Relaxed point defects in KGeAc3Te3 (R3m)

Each is one defect in a periodic cell, named by the atoms that it adds and removes. Nearby atoms may have rearranged, and its site needn't be the most stable one. Unless it was free, the lattice is the bulk crystal's, which may come from another functional.

Te in place of one Ge atom (Ac18Ge5K6Te19, charge +2), loosely relaxed in r2SCAN+rVV10:
48
Lattice="4.7426 8.2144 0 11.8565 -4.1072 0 2.3713 -1.3691 -15.847" pbc="T T T"
K 2.369 -1.357 -15.796
K 11.868 -1.362 -15.794
K 16.57 -1.36 -15.802
K 14.231 2.72 -15.798
K 9.532 2.765 -15.823
Te 7.162 1.341 -13.787
Te 9.43 -2.711 -13.741
Te 11.856 1.373 -13.687
Te 16.626 1.378 -13.652
Te 9.458 5.496 -13.661
Te 14.229 -2.767 -13.64
Ac 11.725 -4.038 -11.866
Ac 4.873 0.056 -11.862
Ac 7.129 3.976 -11.868
Ac 9.51 -0.004 -11.799
Ac 14.227 0.007 -11.801
Ac 11.846 4.107 -11.795
Ge 7.098 -1.366 -9.901
Ge 11.865 -1.384 -9.901
Ge 4.736 2.744 -9.893
Ge 14.246 2.74 -9.896
Ge 9.479 2.75 -9.902
Te 7.116 6.843 -9.923
Ac 11.854 1.37 -8.36
Ac 9.5 -2.734 -8.343
Ac 14.222 -2.568 -8.281
Ac 16.452 1.298 -8.278
Ac 7.124 1.365 -8.331
Ac 9.653 5.387 -8.276
Te 11.865 -4.114 -6.101
Te 4.717 -0.003 -6.113
Te 9.487 0.003 -6.086
Te 7.111 4.132 -6.111
Te 11.897 4.084 -6.057
Te 14.195 0.023 -6.037
Ac 7.112 -1.358 -4.111
Ac 11.835 -1.374 -4.084
Ac 4.752 2.739 -4.093
Ac 9.482 2.736 -4.109
Ac 14.244 2.75 -4.057
Ac 7.114 6.847 -4.096
Te 9.47 -2.725 -2.278
Te 2.369 1.379 -2.298
Te 7.115 1.37 -2.295
Te 11.853 1.37 -2.293
Te 4.756 5.47 -2.274
Te 9.496 5.471 -2.31
K 4.707 -0.032 -0.01

Te in place of one K atom (Ac18Ge6K5Te19, charge +1), loosely relaxed in r2SCAN+rVV10:
48
Lattice="4.7426 8.2144 0 11.8565 -4.1072 0 2.3713 -1.3691 -15.847" pbc="T T T"
K 11.9 -1.408 -15.838
K 14.31 2.699 -15.825
Te 13.694 -5.189 -14.236
Te 14.556 -2.381 -13.804
Te 16.455 0.87 -13.787
Te 9.505 -2.759 -13.717
Te 7.128 1.36 -13.722
Te 11.854 1.383 -13.714
Te 9.549 5.437 -13.726
Ac 11.852 -4.066 -11.777
Ac 4.755 0.006 -11.809
Ac 9.47 0.012 -11.83
Ac 7.127 4.092 -11.792
Ac 11.87 4.101 -11.783
Ac 14.105 0.062 -11.645
Ge 7.115 -1.372 -9.934
Ge 11.83 -1.375 -9.894
Ge 4.727 2.747 -9.915
Ge 9.495 2.734 -9.927
Ge 14.237 2.763 -9.902
Ge 7.09 6.863 -9.924
Ac 14.222 -2.722 -8.355
Ac 7.125 1.367 -8.389
Ac 9.505 5.465 -8.381
Ac 9.463 -2.707 -8.35
Ac 11.818 1.38 -8.332
Ac 16.598 1.364 -8.337
Te 4.754 -0.007 -6.164
Te 7.131 4.103 -6.172
Te 11.849 -4.1 -6.138
Te 9.469 0.006 -6.112
Te 14.202 0.016 -6.123
Te 11.847 4.117 -6.117
Ac 4.744 2.742 -4.184
Ac 7.125 6.84 -4.175
Ac 7.117 -1.37 -4.127
Ac 11.849 -1.39 -4.12
Ac 9.485 2.739 -4.14
Ac 14.245 2.754 -4.123
Te 2.39 1.329 -2.397
Te 4.786 5.486 -2.395
Te 9.482 -2.734 -2.333
Te 7.112 1.378 -2.339
Te 11.858 1.37 -2.343
Te 9.49 5.469 -2.332
K 2.58 3.981 -0.259
K 4.732 0 -0.023
K 7.099 4.123 -0.026

Te in place of one K atom (Ac18Ge6K5Te19, charge -1), loosely relaxed in r2SCAN+rVV10:
48
Lattice="4.7426 8.2144 0 11.8565 -4.1072 0 2.3713 -1.3691 -15.847" pbc="T T T"
K 7.058 -1.349 -15.813
K 11.849 -1.346 -15.752
K 4.544 2.308 -15.804
K 14.287 2.769 -15.825
K 9.412 2.862 -15.761
Te 9.484 -2.698 -13.696
Te 7.101 1.4 -13.658
Te 11.856 1.417 -13.706
Te 14.157 -2.729 -13.574
Te 16.49 1.47 -13.551
Te 9.488 5.549 -13.623
Ac 9.498 0.039 -11.775
Ac 11.872 4.15 -11.786
Ac 7.135 4.162 -11.774
Ac 11.836 -3.998 -11.678
Ac 4.725 0.04 -11.739
Ac 14.153 0.011 -11.706
Ge 7.151 -1.344 -9.901
Ge 4.735 2.797 -9.867
Ge 9.509 2.77 -9.925
Ge 14.233 2.768 -9.888
Ge 11.834 -1.317 -9.824
Ge 7.124 6.891 -9.834
Ac 7.155 1.405 -8.396
Ac 9.542 5.484 -8.369
Ac 9.474 -2.712 -8.304
Ac 14.227 -2.675 -8.3
Ac 11.864 1.444 -8.317
Ac 16.602 1.418 -8.319
Te 4.829 -0.006 -6.236
Te 7.192 4.095 -6.176
Te 9.503 0.056 -6.118
Te 11.794 -4.102 -6.029
Te 14.226 0.144 -6.016
Te 11.952 4.082 -5.985
Ac 4.778 2.675 -4.3
Ac 7.224 6.886 -4.314
Ac 7.139 -1.325 -4.158
Ac 11.88 -1.337 -4.153
Ac 9.505 2.767 -4.115
Ac 14.34 2.778 -3.628
Te 5.1 5.294 -2.552
Te 2.424 1.332 -2.443
Te 9.482 -2.481 -2.307
Te 7.099 1.409 -2.324
Te 9.506 5.523 -2.331
Te 11.755 1.326 -2.244
Te 15.546 2.5 -0.224

Te in place of one K atom (Ac18Ge6K5Te19, charge -3), relaxed in r2SCAN+rVV10:
48
Lattice="4.7426 8.2144 0 11.8565 -4.1072 0 2.3713 -1.3691 -15.847" pbc="T T T"
K 7.033 -1.352 -15.82
K 16.634 -1.274 -15.791
K 14.333 2.717 -15.767
K 9.531 2.774 -15.765
K 11.901 -1.414 -15.75
Te 9.478 -2.731 -13.683
Te 7.132 1.369 -13.675
Te 11.866 1.359 -13.683
Te 14.25 -2.755 -13.633
Te 9.496 5.477 -13.634
Te 16.533 1.314 -13.302
Ac 4.738 -0.011 -11.758
Ac 11.871 -4.087 -11.723
Ac 14.153 -0.068 -11.69
Ac 9.486 -0.009 -11.741
Ac 7.156 4.095 -11.719
Ac 11.867 4.096 -11.743
Ge 7.139 -1.387 -9.889
Ge 9.512 2.709 -9.909
Ge 11.819 -1.364 -9.83
Ge 4.733 2.69 -9.825
Ge 14.207 2.755 -9.846
Ge 7.152 6.863 -9.838
Ac 9.48 -2.762 -8.284
Ac 14.208 -2.72 -8.287
Ac 7.136 1.363 -8.34
Ac 11.88 1.388 -8.289
Ac 16.611 1.366 -8.349
Ac 9.528 5.437 -8.339
Te 4.674 -0.033 -6.236
Te 9.495 0.067 -6.17
Te 7.173 4.097 -6.166
Te 11.82 -4.151 -6.023
Te 14.287 0.152 -6.05
Te 11.928 4.046 -6.006
Ac 7.047 -1.323 -4.307
Ac 4.764 2.659 -4.266
Ac 11.914 -1.292 -4.224
Ac 9.475 2.733 -4.129
Ac 7.147 6.822 -4.145
Ac 14.419 2.878 -3.572
Te 9.427 -2.217 -2.537
Te 2.384 1.385 -2.402
Te 5.078 5.17 -2.428
Te 7.088 1.349 -2.337
Te 11.786 1.364 -2.293
Te 9.544 5.48 -2.312
Te 15.212 3.472 -0.616

Te in place of one Ac atom (Ac17Ge6K6Te19, charge +1), loosely relaxed in r2SCAN+rVV10:
48
Lattice="4.7426 8.2144 0 11.8565 -4.1072 0 2.3713 -1.3691 -15.847" pbc="T T T"
K 2.367 -1.359 -15.789
K 7.132 -1.371 -15.811
K 11.868 -1.373 -15.805
K 16.587 -1.363 -15.805
K 9.493 2.727 -15.81
K 14.213 2.736 -15.797
Te 9.513 -2.731 -13.667
Te 14.23 -2.723 -13.674
Te 11.838 1.35 -13.67
Te 7.099 1.375 -13.713
Te 16.58 1.367 -13.688
Te 9.505 5.467 -13.701
Ac 11.875 -4.116 -11.799
Ac 4.749 -0.014 -11.804
Ac 9.463 0.021 -11.815
Ac 14.239 0.005 -11.779
Ac 7.128 4.11 -11.806
Ac 11.855 4.111 -11.773
Ge 7.155 6.818 -9.964
Ge 7.081 -1.388 -9.936
Ge 4.741 2.73 -9.879
Ge 14.283 2.729 -9.871
Ge 9.486 2.761 -9.943
Ge 11.834 -1.353 -9.844
Te 9.463 5.49 -9.117
Ac 9.508 -2.794 -8.281
Ac 14.262 -2.702 -8.288
Ac 16.606 1.316 -8.288
Ac 11.924 1.391 -8.286
Ac 7.03 1.414 -8.245
Te 11.872 -4.12 -6.076
Te 9.487 0.005 -6.112
Te 11.915 4.081 -6.056
Te 14.233 -0.002 -6.038
Te 4.727 0.05 -6.049
Te 7.063 4.092 -6.045
Ac 7.094 -1.377 -4.152
Ac 9.489 2.766 -4.153
Ac 11.85 -1.371 -4.084
Ac 14.235 2.743 -4.058
Ac 7.138 6.83 -4.118
Ac 4.756 2.731 -4.036
Te 9.47 -2.717 -2.285
Te 7.16 1.348 -2.287
Te 2.342 1.352 -2.269
Te 11.839 1.37 -2.291
Te 9.502 5.472 -2.288
Te 4.77 5.496 -2.249

Te in place of one Ac atom (Ac17Ge6K6Te19, charge -1), relaxed in r2SCAN+rVV10:
48
Lattice="4.7426 8.2144 0 11.8565 -4.1072 0 2.3713 -1.3691 -15.847" pbc="T T T"
K 14.207 -5.46 -15.793
K 7.131 -1.356 -15.808
K 11.845 -1.355 -15.781
K 16.573 -1.354 -15.798
K 9.478 2.724 -15.805
K 14.209 2.741 -15.783
Te 9.479 -2.752 -13.654
Te 14.224 -2.729 -13.681
Te 7.084 1.38 -13.717
Te 11.835 1.394 -13.662
Te 16.59 1.375 -13.69
Te 9.491 5.48 -13.738
Ac 11.857 -4.094 -11.758
Ac 9.449 0.024 -11.78
Ac 14.226 0.014 -11.769
Ac 7.128 4.115 -11.75
Ac 4.754 -0.019 -11.746
Ac 11.779 4.15 -11.703
Ge 11.891 -1.386 -9.877
Ge 7.142 -1.267 -9.889
Ge 9.421 2.646 -9.916
Ge 14.236 2.735 -9.877
Ge 4.746 2.755 -9.933
Ge 7.081 6.856 -9.927
Te 9.468 5.506 -9.283
Ac 9.508 -2.744 -8.305
Ac 14.27 -2.697 -8.307
Ac 16.581 1.335 -8.292
Ac 11.852 1.375 -8.319
Ac 7.028 1.432 -8.248
Te 11.879 -4.092 -6.066
Te 9.468 0.015 -6.112
Te 14.2 -0.004 -6.051
Te 11.931 4.077 -6.071
Te 4.715 0.025 -6.034
Te 7.057 4.129 -6.03
Ac 7.083 -1.382 -4.175
Ac 9.489 2.776 -4.19
Ac 11.823 -1.353 -4.095
Ac 4.748 2.73 -4.084
Ac 14.238 2.743 -4.093
Ac 7.128 6.84 -4.114
Te 9.45 -2.718 -2.283
Te 2.322 1.383 -2.27
Te 7.151 1.36 -2.311
Te 11.831 1.398 -2.276
Te 9.494 5.472 -2.279
Te 4.748 5.488 -2.244

Te in place of one Ac atom (Ac17Ge6K6Te19, charge -3), loosely relaxed in r2SCAN+rVV10:
48
Lattice="4.7426 8.2144 0 11.8565 -4.1072 0 2.3713 -1.3691 -15.847" pbc="T T T"
K 18.868 2.754 -15.689
K 16.434 -1.224 -15.613
Te 9.491 -2.751 -13.773
Te 7.115 1.359 -13.757
Te 11.863 1.354 -13.764
Te 14.169 -2.735 -13.67
Te 9.479 5.459 -13.725
Te 16.563 1.405 -13.626
Ac 4.754 -0.01 -11.799
Ac 9.493 -0.01 -11.83
Ac 7.129 4.079 -11.779
Ac 11.869 4.085 -11.816
Ac 11.825 -4.092 -11.744
Ac 14.203 -0.004 -11.736
Ge 7.122 -1.38 -9.985
Ge 9.519 2.714 -9.958
Ge 7.128 6.825 -9.956
Ge 11.855 -1.371 -9.944
Ge 4.75 2.716 -9.944
Ge 14.21 2.711 -9.942
Ac 9.478 -2.737 -8.387
Ac 7.148 1.34 -8.357
Ac 11.862 1.343 -8.355
Ac 9.515 5.464 -8.374
Ac 14.243 -2.781 -8.348
Ac 16.638 1.36 -8.35
Te 11.752 -4.084 -6.354
Te 4.783 -0.055 -6.206
Te 7.235 4.093 -6.216
Te 9.567 -0.088 -6.069
Te 14.238 -0.019 -6.135
Te 11.944 4.051 -6.118
Ac 4.921 2.688 -4.42
Ac 7.03 -1.418 -4.161
Ac 9.537 2.749 -4.163
Ac 14.493 2.741 -4.077
Ac 12.036 -1.696 -4.036
Te 6.133 7.609 -2.714
Te 7.152 1.339 -2.374
Te 11.921 1.3 -2.441
Te 9.414 -2.696 -2.293
Te 9.614 5.351 -2.31
Te 4.481 5.024 -2.199
Te 2.761 2.032 -2.138
K 4.668 -0.066 -0.122
K 7.128 4.155 -0.103
K 9.5 0.016 -0.046
K 11.863 4.051 -0.04

Ge in place of one Te atom (Ac18Ge7K6Te17, charge -2), relaxed in r2SCAN+rVV10:
48
Lattice="4.7426 8.2144 0 11.8565 -4.1072 0 2.3713 -1.3691 -15.847" pbc="T T T"
K 7.159 -1.359 -15.833
K 11.844 -1.363 -15.837
K 16.599 -1.348 -15.807
K 14.235 2.738 -15.819
K 18.956 2.734 -15.81
Te 9.496 -2.741 -13.686
Te 14.226 -2.735 -13.69
Te 7.116 1.368 -13.694
Te 11.851 1.373 -13.702
Te 16.593 1.376 -13.674
Te 9.498 5.469 -13.715
Ac 4.746 -0.014 -11.754
Ac 7.13 4.115 -11.752
Ac 11.866 4.103 -11.757
Ac 11.865 -4.094 -11.717
Ac 9.501 -0.004 -11.734
Ac 14.207 0 -11.732
Ge 7.114 -1.365 -9.912
Ge 4.745 2.737 -9.909
Ge 9.483 2.734 -9.905
Ge 14.236 2.732 -9.9
Ge 7.14 6.829 -9.874
Ge 11.838 -1.36 -9.845
Ac 7.12 1.365 -8.356
Ac 9.41 -2.783 -8.251
Ac 14.231 -2.735 -8.34
Ac 16.61 1.369 -8.349
Ac 9.58 5.429 -8.253
Ac 11.865 1.459 -8.247
Te 11.892 -4.103 -6.097
Te 4.72 0.025 -6.094
Te 9.491 -0.001 -6.112
Te 14.243 -0.037 -6.089
Te 7.078 4.113 -6.102
Ge 11.854 4.112 -6.049
Ac 7.116 -1.532 -4.273
Ac 9.635 2.821 -4.273
Ac 14.069 2.827 -4.29
Ac 11.846 -1.356 -4.134
Ac 4.783 2.73 -4.1
Ac 7.106 6.833 -4.12
Te 7.171 1.334 -2.4
Te 4.69 5.506 -2.355
Te 9.516 -2.728 -2.293
Te 11.864 1.343 -2.286
Te 2.373 1.37 -2.302
Te 9.459 5.491 -2.286
K 7.1 4.078 -0.012

Ge in place of one K atom (Ac18Ge7K5Te18, charge +1), loosely relaxed in r2SCAN+rVV10:
48
Lattice="4.7426 8.2144 0 11.8565 -4.1072 0 2.3713 -1.3691 -15.847" pbc="T T T"
Ge 7.123 6.835 -15.02
Te 14.233 -2.935 -13.814
Te 16.774 1.468 -13.805
Te 9.298 5.58 -13.807
Te 9.454 -2.744 -13.709
Te 7.091 1.387 -13.697
Te 11.902 1.358 -13.726
Ac 9.483 0.007 -11.81
Ac 14.227 -0.005 -11.756
Ac 11.858 4.097 -11.779
Ac 11.82 -4.085 -11.734
Ac 4.778 0.02 -11.711
Ac 7.11 4.071 -11.708
Ge 14.211 2.715 -9.951
Ge 7.124 -1.38 -9.924
Ge 11.875 -1.358 -9.948
Ge 4.723 2.748 -9.912
Ge 9.493 2.742 -9.927
Ge 7.102 6.854 -9.927
Ac 9.499 -2.736 -8.373
Ac 7.127 1.366 -8.358
Ac 11.853 1.366 -8.36
Ac 9.491 5.479 -8.359
Ac 14.222 -2.74 -8.342
Ac 16.599 1.381 -8.349
Te 11.842 -4.101 -6.102
Te 4.735 0.008 -6.105
Te 9.491 -0.006 -6.115
Te 14.211 0.016 -6.103
Te 7.113 4.113 -6.107
Te 11.863 4.102 -6.117
Ac 7.121 -1.376 -4.138
Ac 11.854 -1.38 -4.097
Ac 9.487 2.741 -4.145
Ac 14.237 2.747 -4.095
Ac 4.724 2.756 -4.123
Ac 7.097 6.858 -4.108
Te 9.488 -2.735 -2.307
Te 2.363 1.365 -2.302
Te 7.117 1.371 -2.335
Te 11.844 1.374 -2.3
Te 4.744 5.496 -2.295
Te 9.488 5.474 -2.321
K 4.728 0.035 -0.007
K 9.45 -0.031 -0.012
K 2.408 4.09 -0.035
K 7.092 4.091 -0.004
K 11.877 4.14 -0.014

Ge in place of one Ac atom (Ac17Ge7K6Te18, charge +1), loosely relaxed in r2SCAN+rVV10:
48
Lattice="4.7426 8.2144 0 11.8565 -4.1072 0 2.3713 -1.3691 -15.847" pbc="T T T"
K 14.198 -5.457 -15.802
K 7.132 -1.378 -15.819
K 11.843 -1.365 -15.812
K 16.576 -1.367 -15.806
K 9.487 2.734 -15.823
K 14.183 2.762 -15.793
Te 14.187 -2.721 -13.67
Te 7.132 1.352 -13.69
Te 16.548 1.387 -13.689
Te 9.493 5.474 -13.732
Te 9.518 -2.691 -13.612
Te 11.788 1.345 -13.643
Ac 4.725 0.027 -11.843
Ac 14.204 0.004 -11.758
Ac 7.082 4.114 -11.843
Ac 11.874 4.1 -11.804
Ac 11.871 -4.128 -11.745
Ac 9.456 0.025 -11.722
Ge 4.72 2.738 -9.905
Ge 14.275 2.723 -9.87
Ge 9.466 2.925 -9.863
Ge 7.265 6.757 -9.893
Ge 6.916 -1.464 -9.845
Ge 11.81 -1.354 -9.816
Ge 9.467 5.479 -9.558
Ac 9.458 -2.797 -8.284
Ac 14.266 -2.722 -8.298
Ac 16.626 1.32 -8.3
Ac 7 1.429 -8.273
Ac 11.898 1.424 -8.29
Te 11.853 -4.118 -6.093
Te 9.46 0.015 -6.132
Te 14.222 0.005 -6.058
Te 4.712 0.063 -6.046
Te 7.045 4.087 -6.041
Te 11.9 4.082 -6.043
Ac 7.077 -1.369 -4.163
Ac 9.473 2.768 -4.16
Ac 11.838 -1.363 -4.105
Ac 14.223 2.744 -4.064
Ac 7.121 6.833 -4.133
Ac 4.735 2.737 -4.038
Te 9.46 -2.706 -2.296
Te 2.314 1.353 -2.273
Te 7.147 1.352 -2.287
Te 11.826 1.37 -2.294
Te 9.486 5.476 -2.299
Te 4.758 5.504 -2.244

Ge in place of one Ac atom (Ac17Ge7K6Te18, charge +3), loosely relaxed in r2SCAN+rVV10:
48
Lattice="4.7426 8.2144 0 11.8565 -4.1072 0 2.3713 -1.3691 -15.847" pbc="T T T"
K 9.48 2.661 -15.843
Te 11.828 1.227 -13.866
Te 16.605 1.422 -13.778
Te 14.298 -2.825 -13.748
Te 7.022 1.335 -13.733
Te 9.138 -2.879 -13.499
Ac 14.125 0.027 -11.983
Ac 11.881 -4.06 -11.873
Ac 9.525 0.069 -11.925
Ac 4.725 -0.021 -11.751
Ac 6.872 4.052 -11.782
Te 10.247 4.301 -11.764
Ge 12.855 4.758 -11.056
Ge 11.855 -1.305 -9.987
Ge 4.684 2.704 -9.995
Ge 14.191 2.871 -10.005
Ge 7.039 6.855 -9.958
Ge 7.292 -1.289 -9.863
Ge 9.301 2.665 -9.916
Ac 9.451 5.498 -8.482
Ac 14.176 -2.717 -8.398
Ac 7.038 1.388 -8.362
Ac 11.846 1.391 -8.43
Ac 16.534 1.423 -8.446
Ac 9.604 -2.63 -8.265
Te 4.697 0.006 -6.189
Te 14.191 0.036 -6.18
Te 7.075 4.142 -6.196
Te 11.838 4.135 -6.191
Te 11.853 -4.104 -6.119
Te 9.481 0.085 -6.142
Ac 7.081 -1.344 -4.193
Ac 14.194 2.747 -4.16
Ac 4.717 2.762 -4.189
Ac 9.47 2.79 -4.161
Ac 7.094 6.853 -4.163
Ac 11.839 -1.338 -4.148
Te 9.435 -2.721 -2.376
Te 7.089 1.395 -2.372
Te 2.359 1.379 -2.343
Te 11.824 1.392 -2.346
Te 4.73 5.481 -2.34
Te 9.466 5.522 -2.329
K 11.727 -4.053 -0.142
K 4.787 0.055 -0.08
K 9.464 -0.094 -0.035
K 14.199 0.026 -0.042
K 11.771 4.085 -0.006

Ge in place of one Ac atom (Ac17Ge7K6Te18, charge +2, atomic moments summing to 0.4 μB), relaxed in r2SCAN+rVV10:
48
Lattice="4.7426 8.2144 0 11.8565 -4.1072 0 2.3713 -1.3691 -15.847" pbc="T T T"
K 9.493 2.673 -15.815
K 14.142 2.729 -15.841
Te 11.843 1.255 -13.839
Te 16.597 1.424 -13.786
Te 14.304 -2.822 -13.737
Te 7.011 1.319 -13.737
Te 9.245 -2.834 -13.548
Ac 14.132 0.028 -11.947
Ac 9.527 0.061 -11.914
Te 10.09 4.432 -11.866
Ac 11.88 -4.064 -11.849
Ac 6.838 4.04 -11.766
Ac 4.722 -0.067 -11.738
Ge 12.796 4.681 -11.12
Ge 11.867 -1.301 -9.979
Ge 4.673 2.674 -9.983
Ge 14.212 2.867 -9.961
Ge 7.295 -1.314 -9.875
Ge 9.338 2.705 -9.948
Ge 7.013 6.858 -9.925
Ac 9.459 5.501 -8.493
Ac 14.174 -2.732 -8.386
Ac 7.075 1.382 -8.386
Ac 11.857 1.404 -8.427
Ac 16.541 1.383 -8.418
Ac 9.604 -2.643 -8.278
Te 4.701 0.002 -6.186
Te 14.185 0.032 -6.16
Te 7.086 4.129 -6.193
Te 11.841 4.141 -6.187
Te 11.845 -4.109 -6.106
Te 9.484 0.088 -6.15
Ac 7.09 -1.333 -4.214
Ac 11.83 -1.338 -4.166
Ac 14.188 2.748 -4.164
Ac 4.715 2.758 -4.2
Ac 9.475 2.788 -4.172
Ac 7.096 6.852 -4.174
Te 9.43 -2.716 -2.371
Te 7.094 1.403 -2.372
Te 2.358 1.374 -2.348
Te 11.825 1.393 -2.348
Te 4.732 5.476 -2.339
Te 9.477 5.522 -2.341
K 11.725 -4.044 -0.137
K 4.817 0.044 -0.07
K 9.448 -0.088 -0.001
K 14.192 0.022 -0.037

K in place of one Te atom (Ac18Ge6K7Te17, charge +1), loosely relaxed in r2SCAN+rVV10:
48
Lattice="4.7426 8.2144 0 11.8565 -4.1072 0 2.3713 -1.3691 -15.847" pbc="T T T"
K 16.556 -1.369 -15.824
K 7.057 -0.905 -15.806
K 9.053 2.546 -15.801
K 14.685 2.483 -15.814
Te 9.442 -2.761 -13.859
Te 11.862 1.422 -13.857
Te 9.541 5.439 -13.838
Te 14.213 -2.748 -13.747
Te 16.714 1.316 -13.643
Te 7.024 1.413 -13.565
Ac 11.852 -4.102 -11.814
Ac 4.692 -0.028 -11.77
Ac 9.501 -0.004 -11.819
Ac 14.237 -0.009 -11.817
Ac 11.874 4.107 -11.77
Ac 7.173 4.134 -11.726
Ge 7.115 -1.378 -9.956
Ge 11.846 -1.366 -9.982
Ge 14.23 2.736 -9.956
Ge 4.728 2.738 -9.935
Ge 9.508 2.725 -9.936
Ge 7.113 6.848 -9.914
Ac 9.496 -2.732 -8.403
Ac 14.22 -2.723 -8.403
Ac 7.116 1.367 -8.411
Ac 11.864 1.357 -8.403
Ac 16.597 1.362 -8.395
Ac 9.505 5.476 -8.386
Te 4.733 0.019 -6.168
Te 7.092 4.102 -6.163
Te 11.876 4.091 -6.159
Te 11.897 -4.125 -6.126
Te 9.43 0.024 -6.109
Te 14.209 -0.004 -6.136
Ac 7.022 -1.412 -4.193
Ac 11.836 -1.362 -4.196
Ac 4.739 2.745 -4.22
Ac 14.243 2.746 -4.217
Ac 9.478 2.832 -4.18
Ac 7.195 6.8 -4.17
Te 9.447 -2.727 -2.378
Te 2.364 1.355 -2.381
Te 7.114 1.364 -2.37
Te 11.835 1.402 -2.388
Te 4.751 5.48 -2.364
K 9.527 5.456 -0.234
K 0.025 0.01 -0.012
K 9.495 -0.006 -0.037

K in place of one Te atom (Ac18Ge6K7Te17, charge +3), relaxed in r2SCAN+rVV10:
48
Lattice="4.7426 8.2144 0 11.8565 -4.1072 0 2.3713 -1.3691 -15.847" pbc="T T T"
K 14.222 2.719 -15.773
K 4.757 2.751 -15.769
K 11.914 -1.346 -15.735
K 9.235 5.513 -15.563
Te 7.116 1.381 -13.66
Te 9.454 -2.763 -13.644
Te 14.337 -2.784 -13.621
Te 16.734 1.338 -13.642
Te 11.861 1.451 -13.626
Ac 14.243 0.01 -11.76
Ac 11.907 -4.107 -11.743
Ac 9.506 -0.003 -11.732
Ac 4.785 0.127 -11.578
Ac 7.029 4.032 -11.577
Ac 12.013 4.046 -11.578
Ge 7.113 -1.372 -9.868
Ge 11.877 -1.372 -9.882
Ge 14.268 2.72 -9.851
Ge 9.498 2.753 -9.885
Ge 7.139 6.83 -9.881
Ge 4.748 2.742 -9.829
Ac 9.531 -2.729 -8.291
Ac 14.204 -2.731 -8.283
Ac 11.887 1.339 -8.29
Ac 7.163 1.364 -8.256
Ac 16.617 1.385 -8.261
Ac 9.5 5.468 -8.287
Te 9.506 0 -6.062
Te 4.681 0.054 -6.088
Te 11.878 4.066 -6.101
Te 11.842 -4.095 -6.045
Te 14.231 -0.009 -6.026
Te 7.094 4.095 -6.036
Ac 7.028 -1.391 -4.238
Ac 11.85 -1.364 -4.059
Ac 4.722 2.746 -4.055
Ac 14.225 2.735 -4.076
Ac 9.524 2.769 -4.121
Ac 7.098 6.844 -4.136
Te 9.333 -2.662 -2.413
Te 7.181 1.298 -2.446
Te 11.857 1.376 -2.271
Te 2.353 1.304 -2.165
Te 4.776 5.506 -2.181
Te 9.419 5.513 -2.212
K 11.268 -3.717 -0.056
K 5.176 0.178 -0.05
K 7.186 3.583 -0.065

K in place of one Te atom (Ac18Ge6K7Te17, charge -1), relaxed in r2SCAN+rVV10:
48
Lattice="4.7426 8.2144 0 11.8565 -4.1072 0 2.3713 -1.3691 -15.847" pbc="T T T"
K 16.558 -1.37 -15.837
K 7.058 -0.926 -15.82
K 14.691 2.475 -15.801
K 9.059 2.556 -15.798
Te 9.445 -2.758 -13.85
Te 11.854 1.414 -13.838
Te 9.548 5.438 -13.828
Te 14.213 -2.751 -13.743
Te 16.717 1.303 -13.632
Te 7.025 1.403 -13.568
Ac 11.839 -4.105 -11.776
Ac 9.482 -0.007 -11.767
Ac 14.219 -0.001 -11.783
Ac 4.684 -0.021 -11.733
Ac 7.157 4.128 -11.689
Ac 11.863 4.107 -11.746
Ge 11.858 -1.373 -9.952
Ge 14.233 2.724 -9.971
Ge 7.124 -1.383 -9.934
Ge 4.745 2.735 -9.931
Ge 9.521 2.729 -9.939
Ge 7.109 6.844 -9.898
Ac 14.228 -2.716 -8.35
Ac 7.117 1.38 -8.363
Ac 11.852 1.368 -8.351
Ac 9.494 -2.74 -8.346
Ac 16.578 1.368 -8.347
Ac 9.495 5.475 -8.326
Te 4.764 0.047 -6.181
Te 7.066 4.096 -6.165
Te 11.908 4.076 -6.154
Te 11.94 -4.148 -6.109
Te 9.432 0.029 -6.108
Te 14.197 0 -6.115
Ac 7.012 -1.411 -4.191
Ac 11.82 -1.373 -4.175
Ac 4.742 2.731 -4.167
Ac 9.476 2.839 -4.194
Ac 14.266 2.754 -4.203
Ac 7.279 6.786 -4.136
Te 11.837 1.422 -2.372
Te 9.417 -2.717 -2.342
Te 2.324 1.374 -2.347
Te 7.104 1.395 -2.34
Te 4.765 5.503 -2.337
K 9.549 5.423 -0.279
K 0.019 0.006 -0.005
K 9.489 0.01 -0.045

K in place of one Te atom (Ac18Ge6K7Te17, charge -3), relaxed in r2SCAN+rVV10:
48
Lattice="4.7426 8.2144 0 11.8565 -4.1072 0 2.3713 -1.3691 -15.847" pbc="T T T"
K 2.399 -1.356 -15.836
K 7.084 -1.378 -15.821
K 11.842 -1.368 -15.795
K 4.761 2.702 -15.844
K 9.481 2.742 -15.805
K 14.217 2.75 -15.83
Te 16.611 1.345 -13.764
Te 9.439 -2.74 -13.693
Te 14.233 -2.744 -13.721
Te 7.113 1.357 -13.687
Te 11.866 1.396 -13.671
Te 9.483 5.472 -13.674
Ac 11.843 -4.131 -11.816
Ac 9.478 0.018 -11.759
Ac 14.274 -0.011 -11.779
Ac 4.726 0.014 -11.74
Ac 7.099 4.101 -11.743
Ac 11.827 4.119 -11.642
Ge 11.931 -1.421 -10.08
Ge 7.025 6.876 -10.015
Ge 4.746 2.738 -9.933
Ge 7.112 -1.406 -9.8
Ge 9.515 2.756 -9.801
Ge 14.191 2.758 -9.82
Ac 9.742 -2.626 -8.383
Ac 11.917 1.081 -8.381
Ac 14.256 -2.741 -8.28
Ac 7.106 1.379 -8.267
Ac 16.581 1.364 -8.284
Ac 9.207 5.663 -8.346
K 11.812 4.113 -7.106
Te 11.883 -4.117 -6.109
Te 4.742 0.048 -6.097
Te 9.477 0.011 -6.092
Te 14.234 -0.039 -6.108
Te 7.095 4.109 -6.089
Ac 11.841 -1.355 -4.174
Ac 7.144 6.834 -4.16
Ac 7.083 -1.384 -4.124
Ac 4.761 2.747 -4.147
Ac 14.217 2.718 -4.105
Ac 9.518 2.759 -4.096
Te 9.506 -2.724 -2.257
Te 2.361 1.381 -2.301
Te 7.132 1.359 -2.256
Te 4.766 5.516 -2.273
Te 11.859 1.341 -2.23
Te 9.451 5.49 -2.232
